Relaxed structures: Im-3m Na(100) on P4/mmm PdHg(101)

5 cells of Na(100) on 6 of PdHg(101), with [01-1] along [010]; the film is strained by +2.4% and −1.6% in the plane and +0.1% along its normal. The learned potential PET-MAD placed the film on the substrate, for up to three pairs of terminations. DFT then relaxed up to 6 Å on each side of the interface, with the rest of the substrate held and the rest of the film rigid, and the same atoms of each slab alone.

The interface (Hg30Na30Pd30), relaxed in r2SCAN+rVV10:
90
Lattice="-6.0598 0 0 -3.0299 -14.5585 0 0 0 35.84" pbc="T T F"
Hg -7.582 -10.145 6.882
Hg -4.552 -10.145 6.882
Hg -4.552 -5.292 6.882
Hg -1.522 -5.292 6.882
Hg -4.552 -0.44 6.882
Hg -1.522 -0.44 6.882
Pd -6.067 -12.541 7.156
Pd -3.037 -12.541 7.156
Pd -6.067 -7.688 7.156
Pd -3.037 -7.688 7.156
Pd -6.067 -2.835 7.156
Pd -3.037 -2.835 7.156
Hg -7.579 -13.019 9.416
Hg -4.549 -13.019 9.416
Pd -6.061 -10.562 9.398
Pd -3.031 -10.562 9.398
Hg -7.579 -8.166 9.416
Hg -4.549 -8.166 9.416
Pd -6.061 -5.709 9.398
Pd -3.031 -5.709 9.398
Hg -4.549 -3.314 9.416
Hg -1.519 -3.314 9.416
Pd -6.061 -0.856 9.398
Pd -3.031 -0.856 9.398
Pd -6.06 -13.489 11.746
Pd -3.03 -13.489 11.746
Hg -7.575 -11.063 11.746
Hg -4.545 -11.063 11.746
Pd -6.06 -8.636 11.746
Pd -3.03 -8.636 11.746
Hg -4.545 -6.21 11.746
Hg -1.515 -6.21 11.746
Pd -6.06 -3.783 11.746
Pd -3.03 -3.783 11.746
Hg -4.545 -1.357 11.746
Hg -1.515 -1.357 11.746
Hg -7.562 -13.906 14.071
Hg -4.528 -13.906 14.069
Pd -6.051 -11.508 14.105
Pd -3.017 -11.518 14.09
Hg -7.565 -9.062 14.059
Hg -4.525 -9.065 14.06
Pd -3.019 -6.655 14.055
Pd -6.046 -6.642 14.078
Hg -4.544 -4.192 14.075
Hg -1.483 -4.189 14.071
Pd -6.047 -1.785 14.09
Pd -3.019 -1.8 14.094
Pd -6.038 -9.509 16.332
Pd -3 -4.739 16.287
Pd -6.036 -14.394 16.36
Pd -3.006 -14.409 16.388
Pd -3.004 -9.595 16.352
Pd -6.032 -4.638 16.445
Hg -4.514 -7.093 16.502
Hg -1.487 -7.088 16.502
Hg -7.561 -11.954 16.599
Hg -4.513 -11.953 16.583
Hg -4.521 -2.223 16.59
Hg -1.502 -2.225 16.595
Na -3.054 -3.828 18.845
Na -7.497 -14.342 18.876
Na -4.555 -14.282 18.874
Na -6.013 -10.596 18.882
Na -2.971 -8.382 18.902
Na -6.014 -6.136 18.954
Na -6.079 -2.82 19.396
Na -2.972 -11.474 20.309
Na -2.917 -5.936 21.318
Na -5.955 -8.497 21.403
Na -2.965 -2.361 22.219
Na -5.995 -12.021 22.384
Na -5.994 -0.013 22.416
Na -5.952 -5.178 22.642
Na -2.929 -8.923 22.905
Na -5.976 -14.451 24.938
Na -2.946 -11.54 24.938
Na -5.976 -8.628 24.938
Na -2.946 -5.716 24.938
Na -5.976 -2.805 24.938
Na -9.015 -14.462 27.015
Na -5.985 -11.55 27.015
Na -2.955 -8.639 27.015
Na -5.985 -5.727 27.015
Na -2.955 -2.815 27.015
Na -5.983 -14.459 29.121
Na -2.954 -11.547 29.121
Na -5.983 -8.636 29.121
Na -2.954 -5.724 29.121
Na -5.983 -2.812 29.121

The strained slab of Im-3m Na(100) alone (Na30), relaxed in r2SCAN+rVV10:
30
Lattice="-6.0598 0 0 -3.0299 -14.5585 0 0 0 24" pbc="T T F"
Na -8.994 -14.412 6.766
Na -5.962 -11.501 6.762
Na -2.933 -8.584 6.776
Na -5.966 -5.666 6.767
Na -2.936 -2.763 6.774
Na -5.976 -14.413 8.914
Na -2.938 -11.502 8.909
Na -5.972 -8.587 8.908
Na -2.939 -5.668 8.92
Na -5.976 -2.757 8.915
Na -9.005 -14.408 10.974
Na -5.97 -11.502 10.969
Na -2.945 -8.589 10.967
Na -5.975 -5.674 10.971
Na -2.941 -2.758 10.981
Na -5.974 -14.409 13.055
Na -2.944 -11.497 13.055
Na -5.974 -8.585 13.055
Na -2.944 -5.674 13.055
Na -5.974 -2.762 13.055
Na -9.012 -14.419 15.132
Na -5.982 -11.508 15.132
Na -2.953 -8.596 15.132
Na -5.982 -5.684 15.132
Na -2.953 -2.772 15.132
Na -5.981 -14.416 17.238
Na -2.951 -11.505 17.238
Na -5.981 -8.593 17.238
Na -2.951 -5.681 17.238
Na -5.981 -2.77 17.238
